Relaxed structures: Pt11Al5

One point defect at a time was put into Pt11Al5: Al vacancy (next to 2 Al and 10 Pt); Pt vacancy (site 1 of 7); Pt vacancy (site 5 of 7). The perfect cell has 32 atoms. Its lattice was held, and the atoms relaxed.

A neutral Al vacancy (next to 2 Al and 10 Pt) in Pt11Al5 (P2/m), 32-atom cell, relaxed in r2SCAN:
31
Lattice="-5.4706 3.9122 0.0167 5.4706 3.9122 -0.0167 0.4158 -3.9122 -10.9417" pbc="T T T"
Pt -2.376 0.005 -10.883
Pt 3.095 -0.005 -10.9
Al 1.793 1.956 -9.663
Al 1.786 -1.956 -9.556
Pt -0.992 -1.956 -9.536
Pt -1.02 1.956 -9.548
Pt 0.578 0.061 -8.276
Pt 0.578 3.852 -8.276
Pt -2.179 -0.003 -7.959
Pt 3.292 0.003 -7.976
Al -0.811 1.956 -6.906
Al 4.638 1.956 -6.936
Pt -3.688 1.956 -6.704
Pt 1.884 1.956 -6.555
Pt 0.168 -0.005 -5.505
Pt 0.168 3.917 -5.505
Al -2.639 3.809 -5.37
Al 2.832 4.016 -5.387
Pt 4.009 1.956 -4.374
Pt -1.374 1.956 -4.231
Al 1.276 1.956 -3.985
Pt -0.027 -0.06 -2.779
Pt -2.757 3.926 -2.83
Pt 2.713 3.898 -2.847
Pt -0.027 3.973 -2.779
Al -1.366 1.956 -1.46
Al -1.38 5.868 -1.459
Pt 1.387 1.956 -1.387
Pt 1.439 5.868 -1.416
Pt -0.066 3.926 -0.059
Pt 5.404 3.899 -0.076

A neutral Al vacancy (next to 2 Al and 10 Pt) in Pt11Al5 (P2/m), 32-atom cell, relaxed in PBEsol:
31
Lattice="-5.4515 3.8992 0.0175 5.4515 3.8992 -0.0175 0.416 -3.8992 -10.8972" pbc="T T T"
Pt -2.342 0.002 -10.861
Pt 3.109 -0.002 -10.878
Al 1.799 1.95 -9.597
Pt -0.975 -1.95 -9.51
Al 1.788 -1.95 -9.514
Pt -1.005 1.95 -9.52
Pt 0.545 0.057 -8.222
Pt 0.545 3.842 -8.222
Pt -2.198 -0.004 -7.966
Pt 3.254 0.004 -7.983
Al -0.821 1.95 -6.878
Al 4.608 1.95 -6.911
Pt -3.679 1.95 -6.693
Pt 1.876 1.95 -6.544
Pt 0.173 -0.008 -5.473
Pt 0.173 3.907 -5.473
Al -2.627 0.107 -5.352
Al -2.627 3.792 -5.352
Pt 4.002 1.95 -4.348
Pt -1.359 1.95 -4.199
Al 1.277 1.95 -3.97
Pt -0.025 -0.066 -2.764
Pt -2.747 3.91 -2.811
Pt 2.705 3.889 -2.829
Pt -0.025 3.966 -2.764
Al -1.36 1.95 -1.443
Pt 1.371 1.95 -1.382
Al -1.378 5.849 -1.444
Pt 1.425 5.849 -1.411
Pt 5.412 3.884 -0.061
Pt -0.04 3.914 -0.043

A neutral Pt vacancy (site 1 of 7) in Pt11Al5 (P2/m), 32-atom cell, relaxed in r2SCAN:
{"group": "C2/m", "cell": {"a": 10.941, "b": 7.824, "c": 12.038, "beta": 114.65}, "sites": [["Al", "2c", 0, 0, 0.5], ["Al", "2d", 0, 0.5, 0.5], ["Al", "8j", 0.0685, 0.2512, 0.8805], ["Al", "8j", 0.2202, 0.251, 0.6376], ["Pt", "2b", 0, 0.5, 0], ["Pt", "4i", 0.0915, 0, 0.2347], ["Pt", "4i", 0.1002, 0.5, 0.247], ["Pt", "4i", 0.1375, 0, 0.729], ["Pt", "4i", 0.141, 0.5, 0.737], ["Pt", "4i", 0.231, 0, 0.9902], ["Pt", "4i", 0.2491, 0.5, 0.5024], ["Pt", "8j", 0.053, 0.25, 0.3949], ["Pt", "8j", 0.1854, 0.2489, 0.1241]]}

A neutral Pt vacancy (site 1 of 7) in Pt11Al5 (P2/m), 32-atom cell, relaxed in PBEsol:
{"group": "C2/m", "cell": {"a": 10.903, "b": 7.798, "c": 11.989, "beta": 114.65}, "sites": [["Al", "2c", 0, 0, 0.5], ["Al", "2d", 0, 0.5, 0.5], ["Al", "8j", 0.0677, 0.248, 0.8796], ["Al", "8j", 0.2189, 0.2508, 0.6379], ["Pt", "2b", 0, 0.5, 0], ["Pt", "4i", 0.0973, 0, 0.2384], ["Pt", "4i", 0.1031, 0.5, 0.2475], ["Pt", "4i", 0.1358, 0, 0.7327], ["Pt", "4i", 0.1393, 0.5, 0.7394], ["Pt", "4i", 0.2365, 0, 0.9935], ["Pt", "4i", 0.2494, 0.5, 0.5014], ["Pt", "8j", 0.0529, 0.2501, 0.3939], ["Pt", "8j", 0.1844, 0.2487, 0.1236]]}

A neutral Pt vacancy (site 5 of 7) in Pt11Al5 (P2/m), 32-atom cell, relaxed in r2SCAN:
31
Lattice="-5.4706 3.9122 0.0167 5.4706 3.9122 -0.0167 0.4158 -3.9122 -10.9417" pbc="T T T"
Pt -5.003 0 -10.864
Pt 0.473 0 -10.934
Pt -1.024 -1.961 -9.576
Al 1.8 -1.951 -9.585
Pt -1.024 1.961 -9.576
Al 1.8 1.951 -9.585
Pt 0.522 0 -8.201
Pt 0.507 3.912 -8.177
Pt -2.244 0 -8.04
Pt 3.236 0 -8.039
Al -0.813 1.953 -6.966
Al 4.657 1.959 -6.983
Pt 1.869 1.947 -6.593
Pt -3.601 1.966 -6.577
Al -2.484 0 -5.45
Al -2.509 3.912 -5.455
Pt 0.221 0 -5.41
Pt 0.3 3.912 -5.419
Pt -1.469 1.938 -4.312
Pt 4.002 1.974 -4.329
Al -4.226 1.943 -3.922
Al 1.244 1.969 -3.939
Pt -2.847 3.912 -2.915
Pt -0.263 0 -2.653
Pt -0.052 3.912 -2.716
Al -1.448 1.953 -1.423
Pt 1.376 1.965 -1.418
Al -1.448 5.871 -1.423
Pt 1.376 5.86 -1.418
Pt 2.808 3.912 -0.174
Pt -2.693 3.912 -0.061

A neutral Pt vacancy (site 5 of 7) in Pt11Al5 (P2/m), 32-atom cell, relaxed in PBEsol:
31
Lattice="-5.4515 3.8992 0.0175 5.4515 3.8992 -0.0175 0.416 -3.8992 -10.8972" pbc="T T T"
Pt -5.021 0 -10.847
Pt -1.002 -1.951 -9.538
Al 1.795 -1.946 -9.54
Al 1.795 1.946 -9.54
Pt -1.002 1.951 -9.538
Pt 0.515 0 -8.172
Pt 0.505 3.899 -8.159
Pt -2.239 0 -8.02
Pt 3.22 0 -8.026
Al 4.636 1.951 -6.953
Al -0.815 1.948 -6.935
Pt 1.861 1.942 -6.582
Pt -3.591 1.957 -6.565
Al -2.478 0 -5.417
Pt 0.224 0 -5.399
Al -2.499 3.899 -5.431
Pt 0.288 3.899 -5.415
Pt -1.449 1.936 -4.282
Pt 4.003 1.963 -4.299
Al -4.189 1.931 -3.903
Al 1.262 1.969 -3.92
Pt -2.811 3.899 -2.87
Pt -0.219 0 -2.671
Pt -0.037 3.899 -2.718
Al -1.443 1.929 -1.418
Pt 1.367 1.959 -1.397
Pt 1.367 5.84 -1.397
Al -1.443 5.87 -1.418
Pt 2.761 3.899 -0.123
Pt -2.712 3.899 -0.033
Pt 0.026 3.899 -0.009
